Relaxed structures: P6/mmm SrAg5(0001) on P63/mmc NiSb(0001)

3 cells of SrAg5(0001) on 7 of NiSb(0001), with [01-10] along [5-4-10]; the film is strained by +5.0% and +5.0% in the plane and −4.0% along its normal. The learned potential PET-MAD placed the film on the substrate, for up to three pairs of terminations. DFT then relaxed up to 6 Å on each side of the interface, with the rest of the substrate held and the rest of the film rigid, and the same atoms of each slab alone.

The interface (45 Ag, 35 Ni, 35 Sb and 9 Sr atoms), relaxed in r2SCAN+rVV10:
124
Lattice="-1.9574 10.171 0 -7.8296 -6.7807 0 0 0 38.4" pbc="T T F"
Sb -7.829 -2.263 7.206
Sb -3.914 -2.263 7.206
Sb -5.872 1.128 7.206
Sb -1.957 1.128 7.206
Sb -7.829 4.518 7.206
Sb -3.914 4.518 7.206
Sb -1.957 7.908 7.206
Ni -5.87 -3.392 8.424
Ni -7.828 -0.001 8.424
Ni -3.913 -0.001 8.424
Ni -9.785 3.389 8.424
Ni -5.87 3.389 8.424
Ni -1.956 3.389 8.424
Ni -3.913 6.779 8.424
Sb -7.827 -4.52 9.618
Sb -5.87 -1.13 9.618
Sb -1.955 -1.13 9.618
Sb -7.827 2.261 9.618
Sb -3.913 2.261 9.618
Sb -5.87 5.651 9.618
Sb -1.955 5.651 9.618
Ni -5.874 -3.392 10.964
Ni -7.831 -0.001 10.964
Ni -3.916 -0.001 10.964
Ni -0.001 -0.001 10.964
Ni -5.874 3.389 10.964
Ni -1.959 3.389 10.964
Ni -3.916 6.779 10.964
Sb -7.83 -2.26 12.21
Sb -3.915 -2.26 12.21
Sb -5.872 1.13 12.21
Sb -1.957 1.13 12.21
Sb -7.83 4.521 12.21
Sb -3.915 4.521 12.21
Sb -1.957 7.911 12.21
Ni -5.872 -3.39 13.485
Ni -7.83 0 13.485
Ni -3.915 0 13.485
Ni 0 0 13.485
Ni -5.872 3.39 13.485
Ni -1.957 3.39 13.485
Ni -3.915 6.781 13.485
Sb -7.811 -4.528 14.735
Sb -1.983 -1.127 14.745
Sb -5.892 -1.126 14.755
Sb -7.842 2.284 14.825
Sb -3.917 2.266 14.804
Sb -5.878 5.642 14.781
Sb -1.96 5.646 14.777
Ni -5.829 -3.344 15.988
Ni -7.84 0.023 15.994
Ni -3.958 -0.022 15.988
Ni -0.084 -0.046 15.982
Ni -5.886 3.408 16.029
Ni -3.923 6.807 15.98
Ni -1.922 3.378 16.111
Ni -7.699 -4.552 17.237
Sb -3.873 4.513 17.258
Sb -3.891 -2.263 17.362
Sb -7.803 -2.123 17.361
Sb -2.029 1.04 17.355
Sb -5.935 0.994 17.5
Sb -2.067 7.998 17.496
Sb -7.496 4.477 17.779
Ni -7.742 -6.667 18.455
Ni -5.853 -3.26 18.468
Ni -8.062 0.006 18.508
Ni -3.876 -0.049 18.503
Ni -5.522 3.155 18.52
Ni -3.986 6.669 18.461
Sr -1.985 3.501 19.964
Ag -6.896 -4.709 20.249
Ag -6.982 -1.439 20.248
Ag -1.677 0.147 20.258
Ag -4.563 1.472 20.346
Ag -4.973 4.863 20.265
Ag -2.305 6.782 20.303
Sr -7.759 2.296 20.548
Sr -3.883 -2.229 20.756
Ag -6.882 5.119 22.439
Ag -7.943 -5.677 22.518
Ag -6.841 -2.914 22.508
Ag -8.658 -0.57 22.481
Ag -5.847 0.019 22.474
Ag -4.913 3.031 22.508
Ag -3.804 5.792 22.522
Ag -2.91 8.549 22.471
Ag -3.023 0.646 22.563
Ag -6.533 -4.535 24.688
Ag -7.135 -1.128 24.687
Ag -1.341 0.031 24.707
Ag -4.626 1.243 24.686
Sr -1.96 3.44 24.651
Ag -5.219 4.655 24.68
Ag -2.521 6.852 24.679
Sr -3.905 -2.194 24.847
Sr -7.823 2.316 24.771
Ag -7.829 -5.595 26.884
Ag -6.848 -2.771 26.883
Ag -8.805 -0.507 26.883
Ag -5.872 0.056 26.884
Ag -2.933 0.623 26.883
Ag -4.89 2.88 26.883
Ag -6.848 5.143 26.883
Ag -3.914 5.706 26.884
Ag -2.933 8.53 26.883
Ag -6.52 -4.462 29.058
Ag -7.174 -1.072 29.057
Ag -1.302 0.058 29.057
Ag -4.563 1.189 29.058
Ag -5.217 4.579 29.057
Ag -2.606 6.84 29.058
Sr -3.91 -2.203 29.213
Sr -7.824 2.318 29.213
Sr -1.952 3.448 29.213
Ag -7.831 -5.592 31.21
Ag -6.851 -2.766 31.21
Ag -8.809 -0.505 31.21
Ag -5.873 0.058 31.21
Ag -2.937 0.625 31.21
Ag -4.894 2.885 31.21
Ag -6.852 5.145 31.21
Ag -3.916 5.709 31.21
Ag -2.936 8.535 31.21

The strained slab of P6/mmm SrAg5(0001) alone (45 Ag and 9 Sr atoms), relaxed in r2SCAN+rVV10:
54
Lattice="-1.9574 10.171 0 -7.8296 -6.7807 0 0 0 24" pbc="T T F"
Ag -6.523 -4.461 6.545
Ag -7.178 -1.07 6.544
Ag -1.306 0.06 6.544
Ag -4.565 1.19 6.545
Ag -5.221 4.58 6.544
Ag -2.608 6.84 6.545
Sr -3.911 -2.203 6.801
Sr -7.825 2.317 6.801
Sr -1.953 3.447 6.801
Ag -7.83 -5.597 8.741
Ag -6.852 -2.772 8.742
Ag -8.807 -0.509 8.744
Ag -5.872 0.054 8.741
Ag -2.935 0.621 8.744
Ag -4.894 2.879 8.742
Ag -6.85 5.142 8.744
Ag -3.915 5.704 8.741
Ag -2.937 8.53 8.742
Ag -6.524 -4.465 10.937
Ag -7.174 -1.075 10.938
Ag -1.302 0.055 10.938
Ag -4.567 1.185 10.937
Ag -5.216 4.575 10.938
Ag -2.609 6.836 10.937
Sr -3.911 -2.206 11.05
Sr -7.826 2.314 11.05
Sr -1.954 3.444 11.05
Ag -7.829 -5.597 13.13
Ag -6.847 -2.774 13.129
Ag -8.805 -0.51 13.129
Ag -5.872 0.053 13.13
Ag -2.933 0.62 13.129
Ag -4.89 2.877 13.129
Ag -6.847 5.141 13.129
Ag -3.914 5.704 13.13
Ag -2.933 8.528 13.129
Ag -6.52 -4.464 15.304
Ag -7.174 -1.075 15.303
Ag -1.302 0.056 15.303
Ag -4.563 1.186 15.304
Ag -5.217 4.576 15.303
Ag -2.605 6.837 15.304
Sr -3.909 -2.205 15.459
Sr -7.824 2.315 15.459
Sr -1.952 3.445 15.459
Ag -7.83 -5.595 17.456
Ag -6.851 -2.768 17.456
Ag -8.809 -0.508 17.456
Ag -5.873 0.056 17.456
Ag -2.937 0.622 17.456
Ag -4.894 2.882 17.456
Ag -6.852 5.143 17.456
Ag -3.916 5.706 17.456
Ag -2.936 8.533 17.456

The interface (45 Ag, 35 Ni, 35 Sb and 9 Sr atoms), relaxed in r2SCAN+rVV10:
124
Lattice="-1.9574 10.171 0 -7.8296 -6.7807 0 0 0 38.4" pbc="T T F"
Sb -7.829 -2.263 7.428
Sb -3.914 -2.263 7.428
Sb -5.872 1.128 7.428
Sb -1.957 1.128 7.428
Sb -7.829 4.518 7.428
Sb -3.914 4.518 7.428
Sb -1.957 7.908 7.428
Ni -5.87 -3.392 8.646
Ni -7.828 -0.001 8.646
Ni -3.913 -0.001 8.646
Ni -9.785 3.389 8.646
Ni -5.87 3.389 8.646
Ni -1.956 3.389 8.646
Ni -3.913 6.779 8.646
Sb -7.827 -4.52 9.84
Sb -5.87 -1.13 9.84
Sb -1.955 -1.13 9.84
Sb -7.827 2.261 9.84
Sb -3.913 2.261 9.84
Sb -5.87 5.651 9.84
Sb -1.955 5.651 9.84
Ni -5.874 -3.392 11.186
Ni -7.831 -0.001 11.186
Ni -3.916 -0.001 11.186
Ni -0.001 -0.001 11.186
Ni -5.874 3.389 11.186
Ni -1.959 3.389 11.186
Ni -3.916 6.779 11.186
Sb -7.83 -2.26 12.432
Sb -3.915 -2.26 12.432
Sb -5.872 1.13 12.432
Sb -1.957 1.13 12.432
Sb -7.83 4.521 12.432
Sb -3.915 4.521 12.432
Sb -1.957 7.911 12.432
Ni -5.872 -3.39 13.708
Ni -7.83 0 13.708
Ni -3.915 0 13.708
Ni 0 0 13.708
Ni -5.872 3.39 13.708
Ni -1.957 3.39 13.708
Ni -3.915 6.781 13.708
Sb -7.844 -4.514 14.997
Sb -5.88 -1.132 14.961
Sb -1.965 -1.139 14.997
Sb -7.829 2.26 15
Sb -3.911 2.275 15.004
Sb -5.869 5.629 15.007
Sb -1.98 5.651 15.004
Ni -5.862 -3.407 16.218
Ni -7.848 -0.008 16.22
Ni -3.916 0.014 16.214
Ni -0.005 0 16.171
Ni -5.848 3.379 16.266
Ni -1.974 3.416 16.267
Ni -3.931 6.756 16.265
Sb -7.756 -2.251 17.538
Sb -3.954 -2.206 17.53
Sb -5.899 1.065 17.54
Sb -1.955 1.193 17.622
Sb -7.777 4.488 17.625
Sb -2.009 7.889 17.621
Sb -3.914 4.527 17.724
Ni -0.004 0.005 18.561
Ni -5.811 -3.482 18.741
Ni -7.946 -0.007 18.741
Ni -3.87 0.091 18.732
Ni -5.943 3.211 18.787
Ni -1.773 3.43 18.782
Ni -4.041 6.943 18.793
Ag -7.761 -4.795 20.076
Ag -1.775 -0.885 20.073
Ag -8.126 2.316 20.064
Ag -3.796 2.533 20.07
Ag -5.685 5.407 20.077
Ag -2.268 5.609 20.083
Ag -7.329 -2.01 20.338
Ag -4.373 -1.95 20.341
Ag -5.906 0.577 20.341
Ag -6.173 2.821 21.899
Ag -1.291 3.438 21.936
Ag -4.242 7.297 21.868
Ag -7.825 -6.776 22.062
Ag -3.91 4.503 22.099
Ag -5.875 -1.13 22.44
Sr -5.552 -4.39 22.462
Sr -8.845 0.232 22.458
Sr -3.208 0.794 22.469
Ag -0.466 1.683 24.306
Ag -8.111 2.939 24.312
Ag -3.19 8.925 24.298
Ag -7.35 -2.275 24.381
Ag -4.167 -1.81 24.402
Ag -6.12 0.713 24.388
Ag -5.243 3.464 24.39
Ag -2.35 3.923 24.406
Ag -4.21 6.197 24.378
Sr -5.231 -4.516 26.573
Ag -2.621 -2.257 26.572
Ag -5.883 -1.127 26.573
Ag -0.011 0.004 26.573
Sr -3.273 1.135 26.573
Ag -6.536 2.264 26.572
Ag -0.663 3.394 26.572
Ag -3.926 4.524 26.573
Sr -1.316 6.785 26.573
Ag -7.19 -2.257 28.774
Ag -4.251 -1.694 28.777
Ag -1.317 -1.127 28.774
Ag -6.215 0.567 28.78
Ag -0.343 1.697 28.78
Ag -8.166 2.827 28.777
Ag -5.232 3.393 28.774
Ag -2.294 3.957 28.777
Ag -4.258 6.217 28.78
Sr -5.228 -4.514 30.746
Sr -3.271 1.136 30.746
Sr -1.313 6.787 30.746
Ag -2.618 -2.248 30.976
Ag -5.889 -1.126 30.979
Ag -0.017 0.004 30.979
Ag -6.533 2.273 30.976
Ag -0.66 3.403 30.976
Ag -3.931 4.525 30.979

The strained slab of P6/mmm SrAg5(0001) alone (45 Ag and 9 Sr atoms), relaxed in r2SCAN+rVV10:
54
Lattice="-1.9574 10.171 0 -7.8296 -6.7807 0 0 0 24" pbc="T T F"
Ag -7.195 -2.252 6.544
Ag -4.258 -1.687 6.543
Ag -1.323 -1.122 6.544
Ag -6.216 0.573 6.544
Ag -0.343 1.703 6.544
Ag -8.173 2.834 6.543
Ag -5.237 3.398 6.544
Ag -2.301 3.964 6.543
Ag -4.258 6.223 6.544
Sr -5.231 -4.515 8.537
Sr -3.274 1.136 8.537
Sr -1.317 6.787 8.537
Ag -2.625 -2.254 8.695
Ag -5.885 -1.124 8.695
Ag -0.013 0.007 8.695
Ag -6.54 2.267 8.695
Ag -0.668 3.397 8.695
Ag -3.928 4.527 8.695
Ag -7.194 -2.255 10.868
Ag -4.254 -1.689 10.87
Ag -1.322 -1.125 10.868
Ag -6.214 0.567 10.868
Ag -0.342 1.697 10.868
Ag -8.169 2.832 10.87
Ag -5.237 3.396 10.868
Ag -2.296 3.962 10.87
Ag -4.257 6.218 10.868
Sr -5.233 -4.515 13.051
Ag -2.623 -2.256 13.051
Ag -5.885 -1.126 13.051
Ag -0.013 0.004 13.051
Sr -3.275 1.135 13.051
Ag -6.537 2.264 13.051
Ag -0.665 3.394 13.051
Ag -3.928 4.525 13.051
Sr -1.318 6.786 13.051
Ag -7.191 -2.257 15.252
Ag -4.253 -1.693 15.255
Ag -1.319 -1.127 15.252
Ag -6.217 0.567 15.258
Ag -0.345 1.697 15.258
Ag -8.168 2.827 15.255
Ag -5.234 3.394 15.252
Ag -2.296 3.957 15.255
Ag -4.26 6.218 15.258
Sr -5.23 -4.514 17.225
Sr -3.273 1.137 17.225
Sr -1.315 6.787 17.225
Ag -2.62 -2.247 17.454
Ag -5.891 -1.125 17.457
Ag -0.019 0.005 17.457
Ag -6.535 2.273 17.454
Ag -0.662 3.403 17.454
Ag -3.933 4.525 17.457

The interface (45 Ag, 35 Ni, 35 Sb and 9 Sr atoms), relaxed in r2SCAN+rVV10:
124
Lattice="-1.9574 10.171 0 -7.8296 -6.7807 0 0 0 38.4" pbc="T T F"
Ni -5.875 -3.395 6.987
Ni -7.833 -0.004 6.987
Ni -3.918 -0.004 6.987
Ni -5.875 3.386 6.987
Ni -1.96 3.386 6.987
Ni -3.918 6.776 6.987
Ni -1.96 10.167 6.987
Sb -7.833 -2.263 7.939
Sb -3.918 -2.263 7.939
Sb -5.875 1.127 7.939
Sb -1.96 1.127 7.939
Sb -7.833 4.518 7.939
Sb -3.918 4.518 7.939
Sb -1.96 7.908 7.939
Ni -7.828 -6.781 9.399
Ni -5.871 -3.39 9.399
Ni -7.828 0 9.399
Ni -3.913 0 9.399
Ni -5.871 3.391 9.399
Ni -1.956 3.391 9.399
Ni -3.913 6.781 9.399
Sb -7.828 -4.52 10.618
Sb -5.871 -1.129 10.618
Sb -1.956 -1.129 10.618
Sb -7.828 2.261 10.618
Sb -3.913 2.261 10.618
Sb -5.87 5.651 10.618
Sb -1.956 5.651 10.618
Ni -5.872 -3.39 11.895
Ni -7.83 0 11.895
Ni -3.915 0 11.895
Ni 0 0 11.895
Ni -5.872 3.39 11.895
Ni -1.957 3.39 11.895
Ni -3.915 6.781 11.895
Sb -7.83 -2.26 13.171
Sb -3.915 -2.26 13.171
Sb -5.872 1.13 13.171
Sb -1.957 1.13 13.171
Sb -7.83 4.521 13.171
Sb -3.915 4.521 13.171
Sb -1.957 7.911 13.171
Ni -5.863 -3.405 14.425
Ni -7.837 -0.001 14.438
Ni -3.911 -0.009 14.404
Ni -9.78 3.389 14.425
Ni -5.873 3.387 14.428
Ni -1.938 3.398 14.441
Ni -3.907 6.756 14.443
Sb -7.837 -4.547 15.741
Sb -1.952 -1.17 15.721
Sb -5.889 -1.121 15.723
Sb -7.802 2.25 15.736
Sb -3.882 2.266 15.719
Sb -5.869 5.664 15.749
Sb -1.95 5.644 15.765
Ni -3.907 -0.006 16.914
Ni -5.929 -3.369 16.957
Ni -7.814 0.033 17.043
Ni -5.819 3.42 16.969
Ni -1.924 3.356 17.046
Ni -1.952 10.097 16.962
Ni -3.943 6.772 17.057
Sb -7.827 4.515 18.123
Sb -4.027 -2.19 18.18
Sb -1.96 0.993 18.184
Sb -5.738 1.181 18.172
Sb -7.844 -2.187 18.271
Sb -3.815 4.507 18.278
Sb -1.986 7.84 18.289
Ag -3.902 0.043 20.324
Ag -1.898 5.683 20.438
Ag -6.129 -2.326 20.467
Ag -4.777 3.185 20.492
Ag -2.614 9.442 20.457
Ag -7.756 4.566 20.746
Sr -7.388 1.111 20.891
Sr -1.188 2.549 20.864
Sr -4.957 6.64 20.874
Ag -8.047 -1.614 22.693
Ag -5.124 -1.058 22.691
Ag -2.272 -0.5 22.676
Ag -4.179 1.683 22.697
Ag -3.177 4.501 22.7
Ag -2.285 7.4 22.709
Ag -6.076 -3.85 22.814
Ag -9.171 3.463 22.808
Ag -6.114 3.922 22.824
Ag -6.482 -2.152 24.93
Ag -3.84 0.042 24.922
Ag -4.44 3.403 24.928
Ag -7.769 4.557 24.942
Ag -1.887 5.687 24.892
Ag -2.612 9.053 24.925
Sr -7.108 1.191 25.066
Sr -1.224 2.293 25.055
Sr -5.18 6.814 25.063
Ag -6.135 -3.913 27.121
Ag -8.092 -1.649 27.121
Ag -5.159 -1.086 27.121
Ag -2.22 -0.519 27.121
Ag -4.178 1.738 27.121
Ag -9.074 3.434 27.121
Ag -6.135 4.001 27.121
Ag -3.202 4.565 27.121
Ag -2.22 7.388 27.121
Ag -6.462 -2.214 29.295
Ag -3.85 0.047 29.296
Ag -4.504 3.437 29.295
Ag -7.765 4.568 29.296
Ag -1.893 5.698 29.296
Ag -2.547 9.087 29.295
Sr -7.112 1.176 29.451
Sr -1.24 2.306 29.451
Sr -5.154 6.826 29.451
Ag -6.139 -3.908 31.447
Ag -8.097 -1.647 31.448
Ag -5.161 -1.084 31.447
Ag -2.224 -0.517 31.448
Ag -4.181 1.743 31.447
Ag -9.076 3.437 31.447
Ag -6.139 4.003 31.448
Ag -3.203 4.567 31.447
Ag -2.224 7.394 31.447
